Relaxed point defects in Cu2GeSe2S (Cmc21)

Each is one defect in a periodic cell, named by the atoms that it adds and removes. Nearby atoms may have rearranged, and its site needn't be the most stable one. Unless it was free, the lattice is the bulk crystal's, which may come from another functional.

One S vacancy (Cu24Ge12S11Se24, charge -2), relaxed in r2SCAN:
71
Lattice="11.5783 0 0 0 0 -12.6993 5.7891 9.9887 -6.3496" pbc="T T T"
S 5.783 7.773 -16.727
Se 9.622 7.785 -16.675
Se 13.533 7.786 -16.687
Ge 5.786 5.568 -15.958
Cu 7.579 8.916 -15.954
Ge 11.581 8.876 -15.965
Cu 15.569 8.916 -15.957
Cu 9.775 5.521 -15.852
Cu 13.395 5.525 -15.847
S 5.794 5.581 -13.552
S 11.592 8.907 -13.561
Se 3.843 2.214 -13.487
Se 7.727 2.213 -13.49
S 11.575 2.262 -13.533
Se 9.617 5.57 -13.477
Se 13.538 5.575 -13.47
Se 7.724 8.871 -13.545
Se 15.442 8.901 -13.547
Ge 5.786 1.095 -12.767
Ge 5.786 7.778 -12.753
Cu 1.792 1.156 -12.698
Cu 9.78 1.151 -12.703
Cu 4.005 4.497 -12.7
Cu 7.58 4.492 -12.697
Ge 11.577 4.475 -12.73
Cu 9.783 7.864 -12.702
Cu 13.404 7.869 -12.692
S 11.571 4.463 -10.455
S 5.791 1.098 -10.385
S 5.774 7.773 -10.363
Se 1.883 1.203 -10.323
Se 9.705 1.197 -10.329
Se 3.832 4.468 -10.309
Se 7.739 4.467 -10.307
Se 9.622 7.814 -10.313
Se 13.531 7.806 -10.301
Cu 3.955 2.141 -9.58
Cu 7.638 2.137 -9.599
Ge 5.784 5.554 -9.591
Ge 11.578 8.902 -9.586
Cu 9.792 5.53 -9.523
Cu 13.351 5.516 -9.516
Cu 7.564 8.817 -9.489
Cu 15.582 8.848 -9.477
Ge 11.583 2.368 -9.228
Se 3.852 2.247 -7.174
Se 7.722 2.263 -7.187
S 5.777 5.568 -7.191
S 11.573 8.875 -7.19
Se 9.744 5.399 -7.143
Se 13.375 5.363 -7.139
Se 7.751 8.843 -7.106
Se 15.374 8.828 -7.1
Ge 11.538 3.774 -6.488
Ge 5.795 1.129 -6.443
Cu 3.925 4.555 -6.416
Cu 7.633 4.566 -6.404
Cu 9.831 7.685 -6.37
Cu 13.305 7.661 -6.387
Ge 5.781 7.764 -6.417
Cu 9.452 1.01 -6.192
Cu 2.179 0.946 -6.148
S 5.795 1.114 -4.046
Se 3.838 4.484 -4.002
Se 7.737 4.487 -3.995
Se 9.65 1.163 -3.876
S 11.586 4.469 -3.945
Se 1.934 1.152 -3.844
Cu 4.03 2.216 -3.18
Cu 7.562 2.215 -3.184
Ge 11.579 2.36 -3.185

One Se vacancy (Cu24Ge12S12Se23, charge -2), loosely relaxed in r2SCAN:
71
Lattice="11.5783 0 0 0 0 -12.6993 5.7891 9.9887 -6.3496" pbc="T T T"
S 5.739 7.767 -16.71
Se 9.642 7.826 -16.706
Se 13.515 7.764 -16.67
Ge 5.764 5.535 -15.931
Cu 9.771 5.545 -15.919
Cu 13.332 5.48 -15.929
Ge 11.598 8.87 -15.903
Cu 15.531 8.861 -15.886
Cu 7.602 8.39 -15.722
Se 7.758 2.202 -13.533
Se 3.881 2.269 -13.522
Se 9.698 5.449 -13.511
Se 13.482 5.495 -13.528
S 5.81 5.566 -13.526
Se 7.75 8.882 -13.46
S 11.58 8.873 -13.515
Se 15.424 8.89 -13.49
Cu 1.902 1.105 -13.164
Ge 5.811 1.119 -12.822
Ge 5.775 7.775 -12.767
Cu 7.617 4.474 -12.713
Cu 3.97 4.554 -12.719
Cu 9.801 7.733 -12.704
Cu 13.398 7.785 -12.729
S 11.645 2.102 -12.587
Ge 11.612 4.369 -12.569
Cu 9.59 1.049 -12.506
S 5.779 1.037 -10.439
S 5.776 7.778 -10.368
Se 3.814 4.494 -10.33
Se 7.718 4.457 -10.319
S 11.548 4.465 -10.281
Se 9.606 7.801 -10.314
Se 13.544 7.796 -10.335
Se 9.546 1.166 -10.123
Ge 11.881 2.025 -10.004
Ge 5.784 5.584 -9.596
Cu 7.55 8.916 -9.552
Ge 11.579 8.869 -9.624
Cu 15.581 8.91 -9.565
Cu 7.449 2.199 -9.481
Cu 9.729 5.536 -9.509
Cu 13.34 5.546 -9.503
Cu 4.518 2.458 -9.37
S 11.555 2.327 -7.265
Se 3.801 2.191 -7.165
S 5.781 5.568 -7.189
S 11.59 8.909 -7.226
Se 15.42 8.887 -7.166
Se 7.71 2.202 -7.108
Se 9.615 5.544 -7.138
Se 13.525 5.569 -7.138
Se 7.766 8.803 -7.143
Ge 5.761 1.105 -6.395
Cu 1.695 1.208 -6.38
Cu 9.825 1.209 -6.372
Ge 11.576 4.406 -6.435
Cu 3.98 4.476 -6.37
Ge 5.769 7.773 -6.415
Cu 9.841 7.793 -6.381
Cu 13.377 7.848 -6.361
Cu 7.576 4.489 -6.339
S 11.539 4.49 -4.172
S 5.766 1.091 -4.016
Se 1.861 1.17 -4.005
Se 9.671 1.154 -4.005
Se 3.818 4.445 -3.975
Se 7.722 4.444 -3.944
Cu 3.908 2.131 -3.239
Cu 7.63 2.11 -3.242
Ge 11.54 2.391 -2.942

One Ge vacancy (Cu24Ge11S12Se24, charge -4), relaxed in r2SCAN:
71
Lattice="11.5783 0 0 0 0 -12.6993 5.7891 9.9887 -6.3496" pbc="T T T"
Se 13.535 7.749 -16.671
S 5.791 7.8 -16.682
Se 9.626 7.777 -16.641
Ge 5.786 5.571 -15.956
Cu 7.589 8.989 -15.967
Cu 15.539 8.952 -15.961
Cu 9.786 5.503 -15.869
Cu 13.366 5.481 -15.861
Ge 11.591 8.863 -15.95
Se 3.825 2.195 -13.477
Se 7.744 2.196 -13.482
S 11.57 2.245 -13.468
Se 9.634 5.533 -13.493
S 5.792 5.576 -13.545
Se 13.517 5.55 -13.486
Se 7.717 8.914 -13.512
S 11.582 8.908 -13.538
Se 15.43 8.914 -13.512
Ge 5.785 1.109 -12.761
Ge 5.786 7.805 -12.772
Cu 4.001 4.492 -12.679
Cu 7.579 4.49 -12.674
Cu 9.753 7.827 -12.729
Cu 13.401 7.853 -12.695
Cu 9.771 1.129 -12.559
Ge 11.579 4.48 -12.605
Cu 1.8 1.159 -12.532
S 5.789 1.069 -10.392
S 11.578 4.342 -10.422
S 5.786 7.781 -10.405
Se 3.837 4.373 -10.286
Se 7.755 4.381 -10.283
Se 9.621 7.786 -10.327
Se 13.529 7.785 -10.3
Se 9.811 1.22 -10.229
Se 1.746 1.263 -10.203
Cu 3.885 1.987 -9.624
Cu 7.707 2.008 -9.641
Ge 5.792 5.512 -9.617
Cu 9.84 5.478 -9.577
Cu 13.33 5.462 -9.579
Ge 11.571 8.873 -9.572
Cu 7.578 8.819 -9.512
Cu 15.587 8.842 -9.532
Se 3.802 2.15 -7.198
Se 7.764 2.173 -7.196
S 11.586 2.297 -7.227
S 5.803 5.537 -7.172
Se 9.673 5.539 -7.158
Se 13.497 5.526 -7.157
S 11.569 8.885 -7.162
Se 15.434 8.867 -7.15
Se 7.716 8.879 -7.129
Ge 5.79 1.15 -6.441
Ge 11.582 4.317 -6.41
Cu 3.963 4.442 -6.417
Cu 7.64 4.461 -6.386
Ge 5.787 7.74 -6.392
Cu 13.379 7.797 -6.366
Cu 1.717 1.205 -6.284
Cu 9.861 1.212 -6.318
Cu 9.763 7.802 -6.332
S 5.788 1.073 -4.012
Se 3.839 4.449 -3.994
Se 7.737 4.444 -3.972
S 11.572 4.416 -4.003
Se 1.936 1.14 -3.903
Se 9.639 1.148 -3.931
Cu 4.015 2.18 -3.168
Cu 7.568 2.161 -3.168
Ge 11.575 2.261 -3.125

One Ge vacancy (Cu24Ge11S12Se24, charge -2), relaxed in r2SCAN:
71
Lattice="11.5783 0 0 0 0 -12.6993 5.7891 9.9887 -6.3496" pbc="T T T"
S 5.794 7.738 -16.703
Se 9.634 7.79 -16.655
Se 13.536 7.796 -16.668
Cu 7.593 8.938 -15.952
Ge 5.789 5.536 -15.947
Cu 9.788 5.514 -15.871
Cu 13.37 5.518 -15.865
Ge 11.581 8.899 -15.92
Cu 15.571 8.913 -15.938
Se 3.826 2.208 -13.477
Se 7.743 2.203 -13.484
S 11.572 2.259 -13.518
S 5.794 5.557 -13.546
Se 9.627 5.552 -13.494
Se 13.517 5.554 -13.486
Se 7.72 8.9 -13.497
S 11.581 8.899 -13.516
Se 15.441 8.898 -13.501
Ge 5.786 1.115 -12.753
Ge 5.792 7.774 -12.778
Cu 3.993 4.497 -12.694
Cu 7.591 4.492 -12.685
Cu 9.756 7.836 -12.692
Cu 13.411 7.851 -12.685
Cu 1.793 1.192 -12.596
Cu 9.8 1.171 -12.585
Ge 11.569 4.503 -12.614
S 5.785 1.117 -10.355
S 11.565 4.286 -10.428
S 5.785 7.726 -10.385
Se 9.779 1.145 -10.275
Se 1.789 1.17 -10.282
Se 3.81 4.429 -10.3
Se 7.752 4.427 -10.29
Se 9.625 7.781 -10.298
Se 13.526 7.774 -10.293
Cu 3.859 2.058 -9.572
Cu 7.714 2.062 -9.6
Ge 5.78 5.506 -9.603
Cu 9.874 5.469 -9.566
Cu 13.267 5.464 -9.557
Ge 11.575 8.886 -9.585
Cu 7.564 8.8 -9.508
Cu 15.588 8.826 -9.521
Se 7.773 2.174 -7.158
S 11.586 2.299 -7.248
S 5.804 5.54 -7.189
Se 9.667 5.536 -7.156
S 11.572 8.901 -7.174
Se 3.811 2.181 -7.149
Se 13.494 5.526 -7.147
Se 7.722 8.873 -7.126
Se 15.424 8.867 -7.138
Ge 5.793 1.135 -6.435
Ge 11.574 4.319 -6.409
Cu 3.972 4.473 -6.396
Cu 7.637 4.466 -6.39
Ge 5.786 7.742 -6.412
Cu 13.379 7.799 -6.357
Cu 1.706 1.198 -6.301
Cu 9.884 1.198 -6.317
Cu 9.771 7.801 -6.349
S 5.784 1.093 -4.029
Se 7.743 4.45 -3.976
S 11.581 4.421 -3.998
Se 3.832 4.45 -3.981
Se 1.934 1.113 -3.918
Se 9.638 1.124 -3.937
Cu 3.988 2.168 -3.171
Cu 7.581 2.163 -3.182
Ge 11.577 2.247 -3.17

One Ge vacancy (Cu24Ge11S12Se24, charge -3, atomic moments summing to 0.8 μB), loosely relaxed in r2SCAN:
71
Lattice="11.5783 0 0 0 0 -12.6993 5.7891 9.9887 -6.3496" pbc="T T T"
S 5.784 7.755 -16.698
Se 9.622 7.781 -16.652
Se 13.531 7.778 -16.663
Ge 5.785 5.546 -15.955
Cu 9.785 5.509 -15.868
Cu 13.368 5.503 -15.866
Cu 7.579 8.943 -15.949
Ge 11.578 8.881 -15.939
Cu 15.563 8.928 -15.938
S 5.794 5.56 -13.553
Se 3.825 2.195 -13.478
Se 7.746 2.194 -13.484
S 11.573 2.263 -13.502
Se 9.631 5.545 -13.492
Se 13.521 5.556 -13.488
Se 7.717 8.903 -13.5
S 11.579 8.9 -13.528
Se 15.439 8.904 -13.495
Ge 5.787 1.111 -12.756
Ge 5.79 7.779 -12.775
Cu 3.996 4.489 -12.696
Cu 7.587 4.485 -12.688
Cu 9.754 7.831 -12.706
Cu 13.405 7.853 -12.69
Cu 1.788 1.168 -12.581
Cu 9.795 1.153 -12.581
Ge 11.578 4.497 -12.616
S 5.784 1.102 -10.366
S 11.569 4.314 -10.435
S 5.788 7.735 -10.383
Se 1.791 1.194 -10.258
Se 9.772 1.175 -10.26
Se 3.815 4.43 -10.299
Se 7.756 4.427 -10.293
Se 9.625 7.785 -10.309
Se 13.531 7.783 -10.295
Cu 3.878 2.059 -9.58
Cu 7.697 2.063 -9.598
Ge 5.785 5.508 -9.609
Cu 9.861 5.478 -9.572
Cu 13.287 5.47 -9.571
Ge 11.577 8.88 -9.584
Cu 7.569 8.804 -9.509
Cu 15.596 8.83 -9.521
Se 3.81 2.168 -7.154
Se 7.774 2.169 -7.16
S 11.591 2.299 -7.228
S 5.806 5.541 -7.193
Se 9.669 5.536 -7.158
Se 13.498 5.532 -7.154
S 11.57 8.894 -7.175
Se 7.721 8.871 -7.128
Se 15.428 8.866 -7.138
Ge 5.794 1.136 -6.436
Ge 11.582 4.322 -6.412
Cu 3.972 4.464 -6.411
Cu 7.637 4.463 -6.392
Ge 5.786 7.743 -6.406
Cu 13.374 7.802 -6.359
Cu 1.712 1.197 -6.286
Cu 9.883 1.202 -6.307
Cu 9.77 7.798 -6.346
S 5.782 1.087 -4.025
Se 3.832 4.448 -3.991
Se 7.74 4.445 -3.977
S 11.575 4.422 -4.004
Se 1.931 1.119 -3.907
Se 9.644 1.132 -3.926
Cu 3.997 2.172 -3.17
Cu 7.575 2.158 -3.176
Ge 11.577 2.26 -3.152

One Ge vacancy (Cu24Ge11S12Se24, charge -1, atomic moments summing to 0.8 μB), relaxed in r2SCAN:
71
Lattice="11.5783 0 0 0 0 -12.6993 5.7891 9.9887 -6.3496" pbc="T T T"
S 5.788 7.756 -16.696
Se 9.64 7.789 -16.661
Se 13.534 7.8 -16.676
Ge 5.793 5.547 -15.935
Cu 9.782 5.511 -15.869
Cu 13.376 5.523 -15.862
Cu 7.613 8.922 -15.917
Ge 11.58 8.904 -15.913
Cu 15.553 8.917 -15.918
Se 3.829 2.215 -13.489
Se 7.735 2.214 -13.491
S 11.556 2.273 -13.526
Se 9.627 5.544 -13.491
S 5.791 5.557 -13.532
Se 13.519 5.554 -13.483
Se 7.734 8.89 -13.48
S 11.58 8.902 -13.516
Se 15.436 8.893 -13.491
Ge 5.787 1.118 -12.754
Ge 5.794 7.769 -12.77
Cu 3.989 4.491 -12.688
Cu 7.591 4.494 -12.677
Cu 9.77 7.82 -12.685
Cu 13.409 7.849 -12.68
Cu 1.789 1.197 -12.634
Cu 9.786 1.172 -12.601
Ge 11.568 4.508 -12.609
S 11.568 4.263 -10.418
S 5.786 7.719 -10.374
Se 1.83 1.135 -10.321
S 5.788 1.123 -10.346
Se 9.752 1.138 -10.295
Se 3.809 4.429 -10.294
Se 7.756 4.427 -10.286
Se 9.624 7.769 -10.293
Se 13.528 7.763 -10.292
Cu 3.86 2.058 -9.577
Cu 7.711 2.064 -9.6
Ge 5.784 5.501 -9.596
Cu 9.877 5.459 -9.568
Cu 13.262 5.463 -9.558
Ge 11.573 8.883 -9.585
Cu 7.568 8.806 -9.504
Cu 15.586 8.833 -9.521
S 11.591 2.3 -7.259
Se 3.807 2.19 -7.153
Se 7.773 2.181 -7.156
S 5.802 5.549 -7.184
Se 9.661 5.534 -7.161
Se 13.496 5.519 -7.151
S 11.567 8.904 -7.176
Se 7.726 8.882 -7.117
Se 15.412 8.872 -7.136
Ge 5.792 1.139 -6.435
Ge 11.568 4.325 -6.411
Cu 3.974 4.473 -6.392
Cu 7.634 4.467 -6.389
Ge 5.781 7.751 -6.403
Cu 9.769 7.793 -6.354
Cu 13.378 7.792 -6.363
Cu 1.705 1.194 -6.309
Cu 9.891 1.199 -6.323
S 5.788 1.091 -4.032
S 11.582 4.43 -4
Se 3.838 4.459 -3.978
Se 7.741 4.459 -3.977
Se 1.937 1.111 -3.928
Se 9.639 1.124 -3.945
Cu 3.987 2.169 -3.181
Cu 7.585 2.17 -3.19
Ge 11.583 2.251 -3.179

One interstitial S atom (Cu24Ge12S13Se24, charge -2), loosely relaxed in r2SCAN:
73
Lattice="11.5783 0 0 0 0 -12.6993 5.7891 9.9887 -6.3496" pbc="T T T"
S 5.756 7.656 -16.718
Se 9.724 7.702 -16.642
Se 13.557 7.819 -16.644
Ge 5.73 5.47 -15.904
Cu 13.293 5.524 -15.909
Ge 11.609 8.916 -15.912
Cu 15.627 8.906 -15.926
Cu 9.809 5.447 -15.794
Cu 7.617 8.406 -15.775
S 11.429 2.3 -13.974
Se 3.92 2.109 -13.499
Se 7.832 2.239 -13.516
S 5.759 5.498 -13.516
Se 13.495 5.673 -13.541
S 11.582 8.941 -13.503
Se 15.472 8.877 -13.539
Se 9.696 5.54 -13.426
Se 7.741 8.741 -13.41
Ge 5.91 1.126 -12.804
Cu 9.876 1.186 -12.806
Cu 3.888 4.471 -12.779
Cu 7.633 4.525 -12.716
Ge 5.765 7.704 -12.713
Cu 13.407 7.913 -12.7
Ge 11.679 4.415 -12.593
Cu 9.837 7.787 -12.628
Cu 2.254 0.838 -12.133
S 13.003 2.825 -11.658
S 5.881 1.109 -10.413
Se 9.797 1.179 -10.413
Se 3.688 4.42 -10.327
Se 7.662 4.497 -10.308
S 5.743 7.703 -10.317
Se 13.506 7.819 -10.313
Se 9.551 7.925 -10.259
S 11.274 4.745 -10.115
Ge 11.777 2.417 -9.817
Se 2.103 0.737 -9.73
Cu 4.075 2.139 -9.552
Cu 7.726 2.17 -9.649
Ge 5.657 5.483 -9.578
Ge 11.566 8.913 -9.57
Cu 13.252 5.587 -9.46
Cu 15.564 8.835 -9.519
Cu 7.455 8.924 -9.476
Cu 9.479 5.722 -9.341
S 11.606 2.323 -7.26
Se 7.758 2.237 -7.235
S 5.766 5.545 -7.166
S 11.628 8.908 -7.178
Se 3.9 2.24 -7.13
Se 13.524 5.572 -7.088
Se 7.73 8.889 -7.089
Se 15.434 8.864 -7.138
Se 9.56 5.611 -6.989
Cu 1.798 1.137 -6.495
Cu 9.818 1.197 -6.523
Ge 5.836 1.152 -6.41
Ge 11.55 4.456 -6.442
Ge 5.787 7.734 -6.399
Cu 7.546 4.444 -6.313
Cu 3.981 4.484 -6.299
Cu 13.401 7.845 -6.32
Cu 9.811 7.905 -6.321
Se 9.514 1.043 -4.155
Se 1.859 1.117 -4.098
S 11.537 4.406 -4.106
S 5.749 1.114 -4.018
Se 3.767 4.408 -3.924
Se 7.712 4.438 -3.925
Ge 11.426 2.179 -3.436
Cu 3.886 2.109 -3.193
Cu 7.576 2.14 -3.195

One interstitial S atom (Cu24Ge12S13Se24, charge -1, atomic moments summing to 0.8 μB), loosely relaxed in r2SCAN:
73
Lattice="11.5783 0 0 0 0 -12.6993 5.7891 9.9887 -6.3496" pbc="T T T"
S 5.749 7.651 -16.706
Se 9.726 7.688 -16.65
Se 13.562 7.819 -16.646
Ge 5.734 5.466 -15.903
Cu 13.301 5.528 -15.894
Ge 11.61 8.903 -15.918
Cu 15.621 8.908 -15.916
Cu 9.808 5.443 -15.787
Cu 7.623 8.388 -15.76
S 11.491 2.276 -13.894
Se 3.907 2.15 -13.548
Se 7.798 2.233 -13.516
S 5.758 5.512 -13.514
Se 13.496 5.642 -13.53
S 11.584 8.928 -13.517
Se 15.458 8.883 -13.527
Se 9.689 5.519 -13.427
Se 7.756 8.75 -13.416
Ge 5.872 1.117 -12.797
Cu 9.861 1.192 -12.808
Cu 3.902 4.477 -12.74
Cu 7.618 4.517 -12.717
Ge 5.764 7.719 -12.729
Cu 13.398 7.885 -12.7
Ge 11.673 4.384 -12.62
Cu 9.844 7.77 -12.637
Cu 2.102 0.942 -12.281
S 13.078 2.899 -11.527
S 5.855 1.099 -10.409
Se 9.771 1.178 -10.411
Se 3.735 4.436 -10.285
Se 7.674 4.491 -10.312
S 5.745 7.714 -10.338
Se 13.514 7.824 -10.314
Se 9.555 7.936 -10.267
S 11.277 4.743 -10.132
Se 2.058 0.693 -9.84
Ge 11.728 2.408 -9.767
Cu 7.697 2.167 -9.64
Ge 5.698 5.51 -9.572
Ge 11.573 8.916 -9.575
Cu 4.029 2.098 -9.536
Cu 13.24 5.594 -9.467
Cu 15.572 8.844 -9.518
Cu 7.456 8.913 -9.478
Cu 9.491 5.739 -9.366
S 11.619 2.298 -7.251
Se 7.749 2.23 -7.226
S 5.795 5.568 -7.172
S 11.616 8.905 -7.182
Se 3.885 2.245 -7.131
Se 13.532 5.571 -7.096
Se 7.746 8.868 -7.09
Se 15.433 8.865 -7.139
Se 9.579 5.573 -7.012
Cu 1.812 1.133 -6.472
Cu 9.813 1.203 -6.492
Ge 5.825 1.137 -6.425
Ge 11.574 4.442 -6.435
Ge 5.78 7.746 -6.38
Cu 7.554 4.446 -6.312
Cu 4.004 4.511 -6.324
Cu 13.393 7.844 -6.319
Cu 9.818 7.856 -6.33
Se 1.862 1.114 -4.075
Se 9.541 1.07 -4.119
S 11.545 4.412 -4.085
S 5.764 1.112 -4.038
Se 3.77 4.426 -3.947
Se 7.721 4.44 -3.928
Ge 11.454 2.199 -3.401
Cu 3.901 2.126 -3.246
Cu 7.576 2.146 -3.199

One interstitial Se atom (Cu24Ge12S12Se25, charge -2), relaxed in r2SCAN:
73
Lattice="11.5783 0 0 0 0 -12.6993 5.7891 9.9887 -6.3496" pbc="T T T"
S 5.766 7.659 -16.691
Se 13.503 7.724 -16.635
Se 9.63 7.75 -16.631
Ge 5.787 5.475 -15.922
Cu 9.797 5.481 -15.853
Cu 13.375 5.453 -15.853
Ge 11.583 8.857 -15.904
Cu 7.526 8.685 -15.787
Cu 15.563 8.715 -15.835
S 11.667 2.245 -13.608
Se 3.893 2.222 -13.496
Se 7.798 2.188 -13.495
S 5.816 5.528 -13.533
Se 9.684 5.52 -13.499
Se 13.583 5.566 -13.504
S 11.594 8.867 -13.497
Se 15.467 8.882 -13.471
Se 7.757 8.841 -13.446
Cu 1.854 1.07 -12.762
Ge 5.836 1.107 -12.77
Ge 5.808 7.731 -12.762
Cu 9.889 1.177 -12.729
Cu 4.006 4.501 -12.666
Cu 7.652 4.478 -12.736
Cu 13.437 7.838 -12.681
Ge 11.669 4.504 -12.559
Cu 9.786 7.774 -12.63
Se 12.655 2.957 -10.538
S 11.585 5.509 -10.546
Se 2.197 0.813 -10.394
Se 9.658 0.928 -10.363
S 5.862 1.042 -10.398
S 5.806 7.694 -10.377
Se 3.842 4.436 -10.259
Se 7.716 4.388 -10.333
Se 13.651 8.035 -10.303
Se 9.556 7.885 -10.242
Cu 7.679 2.046 -9.586
Ge 5.8 5.499 -9.585
Ge 11.582 8.907 -9.59
Cu 4.067 2.063 -9.548
Cu 7.503 8.863 -9.513
Cu 9.669 5.418 -9.442
Cu 13.521 5.76 -9.448
Cu 15.746 8.874 -9.438
Ge 10.533 2.908 -9.248
Se 3.876 2.195 -7.17
Se 7.78 2.184 -7.174
S 5.827 5.515 -7.188
Se 7.732 8.792 -7.153
S 11.599 8.904 -7.177
S 11.63 2.223 -7.05
Se 13.535 5.542 -7.095
Se 15.449 8.842 -7.093
Se 9.664 5.571 -7.041
Ge 5.822 1.097 -6.424
Ge 11.604 4.375 -6.351
Cu 4.009 4.468 -6.369
Ge 5.797 7.703 -6.386
Cu 1.875 1.133 -6.333
Cu 9.8 1.167 -6.303
Cu 7.628 4.446 -6.346
Cu 13.376 7.823 -6.317
Cu 9.812 7.853 -6.307
Se 1.955 1.113 -3.953
S 5.781 1.106 -4.042
Se 3.834 4.421 -3.978
Se 7.75 4.414 -3.953
S 11.583 4.412 -4.003
Se 9.653 1.109 -3.929
Cu 7.58 2.137 -3.177
Cu 4 2.161 -3.175
Ge 11.594 2.217 -3.206

One interstitial Se atom (Cu24Ge12S12Se25, charge -1, atomic moments summing to 0.8 μB), loosely relaxed in r2SCAN:
73
Lattice="11.5783 0 0 0 0 -12.6993 5.7891 9.9887 -6.3496" pbc="T T T"
S 5.76 7.672 -16.696
Se 13.52 7.741 -16.641
Se 9.63 7.757 -16.644
Ge 5.785 5.486 -15.919
Cu 9.781 5.482 -15.877
Cu 13.381 5.473 -15.865
Ge 11.585 8.85 -15.906
Cu 7.533 8.68 -15.788
Cu 15.565 8.754 -15.823
S 11.639 2.243 -13.598
Se 3.879 2.217 -13.499
Se 7.781 2.195 -13.488
S 5.817 5.537 -13.531
Se 9.663 5.537 -13.526
Se 13.591 5.577 -13.516
S 11.581 8.859 -13.493
Se 15.457 8.889 -13.463
Se 7.751 8.842 -13.446
Ge 5.824 1.107 -12.772
Ge 5.801 7.737 -12.758
Cu 1.841 1.083 -12.731
Cu 9.858 1.18 -12.707
Cu 4.009 4.489 -12.684
Cu 7.647 4.483 -12.724
Cu 13.435 7.842 -12.674
Ge 11.651 4.53 -12.643
Cu 9.771 7.776 -12.62
Se 12.731 2.94 -10.577
S 11.598 5.512 -10.613
Se 2.25 0.814 -10.368
S 5.893 1.026 -10.401
S 5.802 7.709 -10.371
Se 9.669 0.987 -10.337
Se 3.898 4.434 -10.27
Se 7.735 4.393 -10.323
Se 13.636 7.973 -10.291
Se 9.546 7.848 -10.229
Cu 7.682 2.063 -9.554
Ge 5.831 5.522 -9.571
Ge 11.571 8.882 -9.583
Cu 4.136 2.074 -9.523
Cu 13.512 5.655 -9.492
Cu 7.508 8.874 -9.509
Cu 9.756 5.335 -9.409
Cu 15.706 8.87 -9.439
Ge 10.652 2.926 -9.287
Se 3.859 2.206 -7.16
S 5.82 5.528 -7.181
S 11.6 8.901 -7.187
Se 7.748 2.167 -7.149
S 11.597 2.233 -7.071
Se 13.529 5.54 -7.107
Se 7.727 8.811 -7.143
Se 15.439 8.858 -7.081
Se 9.648 5.562 -7.03
Ge 5.788 1.081 -6.415
Cu 4.007 4.478 -6.356
Ge 5.792 7.716 -6.385
Cu 1.849 1.134 -6.34
Cu 9.791 1.168 -6.293
Cu 7.602 4.434 -6.343
Ge 11.603 4.384 -6.343
Cu 13.375 7.819 -6.323
Cu 9.806 7.858 -6.32
Se 1.938 1.125 -3.957
S 5.782 1.08 -4.031
Se 3.839 4.418 -3.971
Se 7.735 4.407 -3.955
S 11.586 4.416 -3.998
Se 9.64 1.109 -3.926
Cu 7.574 2.132 -3.169
Cu 4.002 2.152 -3.178
Ge 11.575 2.218 -3.204

One interstitial Cu atom (Cu25Ge12S12Se24, charge +1), relaxed in r2SCAN:
73
Lattice="11.5783 0 0 0 0 -12.6993 5.7891 9.9887 -6.3496" pbc="T T T"
S 5.784 7.703 -16.795
Se 9.606 7.811 -16.662
Se 13.54 7.808 -16.663
Ge 5.789 5.486 -15.9
Cu 9.766 5.53 -15.878
Cu 13.389 5.525 -15.875
Cu 7.536 8.868 -15.901
Ge 11.575 8.877 -15.934
Cu 15.616 8.869 -15.907
S 11.594 2.29 -13.575
Se 3.832 2.199 -13.493
Se 7.754 2.193 -13.489
S 5.793 5.541 -13.517
Se 9.618 5.576 -13.492
Se 13.531 5.574 -13.488
Se 7.727 8.885 -13.503
S 11.577 8.905 -13.546
Se 15.428 8.873 -13.509
Ge 5.792 1.103 -12.785
Ge 11.574 4.489 -12.787
Ge 5.792 7.761 -12.781
Cu 1.776 1.143 -12.667
Cu 9.833 1.146 -12.681
Cu 3.976 4.476 -12.715
Cu 7.605 4.476 -12.712
Cu 9.777 7.853 -12.698
Cu 13.378 7.855 -12.699
Cu 0.023 0.027 -11.172
S 5.795 1.065 -10.41
S 11.57 4.51 -10.385
S 5.792 7.753 -10.394
Se 9.616 1.229 -10.258
Se 3.831 4.486 -10.324
Se 7.742 4.478 -10.323
Se 9.62 7.822 -10.316
Se 13.542 7.82 -10.313
Se 1.973 1.242 -10.241
Ge 5.788 5.561 -9.608
Ge 11.581 8.894 -9.594
Cu 4.162 2.263 -9.488
Cu 7.44 2.253 -9.487
Ge 11.577 2.378 -9.503
Cu 13.37 5.548 -9.525
Cu 9.772 5.553 -9.527
Cu 7.572 8.853 -9.544
Cu 15.598 8.859 -9.543
S 5.794 5.523 -7.224
Se 7.731 8.862 -7.154
S 11.578 8.904 -7.204
Se 15.424 8.868 -7.155
Se 3.838 2.211 -7.137
Se 7.736 2.209 -7.134
S 11.566 2.281 -7.138
Se 9.621 5.562 -7.141
Se 13.532 5.563 -7.139
Ge 5.786 7.71 -6.472
Ge 5.786 1.104 -6.415
Cu 1.785 1.174 -6.351
Cu 3.995 4.485 -6.355
Cu 7.592 4.484 -6.352
Ge 11.577 4.491 -6.387
Cu 9.779 1.155 -6.348
Cu 9.789 7.836 -6.343
Cu 13.37 7.845 -6.346
Se 1.941 1.142 -3.967
S 5.782 1.093 -4.035
Se 9.629 1.146 -3.964
Se 3.836 4.441 -3.966
Se 7.74 4.435 -3.962
S 11.576 4.465 -4.014
Ge 11.576 2.258 -3.263
Cu 3.99 2.16 -3.182
Cu 7.574 2.154 -3.18
